Relaxed point defects in LaCuAl3 (I4mm)

Each is one defect in a periodic cell, named by the atoms that it adds and removes. Nearby atoms may have rearranged, and its site needn't be the most stable one. Unless it was free, the lattice is the bulk crystal's, which may come from another functional.

One interstitial H atom (Al6Cu2HLa2), relaxed in r2SCAN with the lattice free:
11
Lattice="4.3199 4.304 -0.0003 4.32 -4.3042 -0.0001 6.4803 -6.4561 -5.3189" pbc="T T T"
La 10.753 -6.488 -5.259
La 10.755 -2.191 -5.304
H 12.919 -5.929 -4.277
Cu 8.602 -4.406 -3.879
Cu 12.913 -4.351 -3.858
Al 6.465 -4.308 -2.643
Al 8.596 -2.275 -2.563
Al 4.272 -2.217 -2.643
Al 6.41 -0.004 -2.625
Al 6.413 -2.172 -0.986
Al 6.451 2.163 -1.01
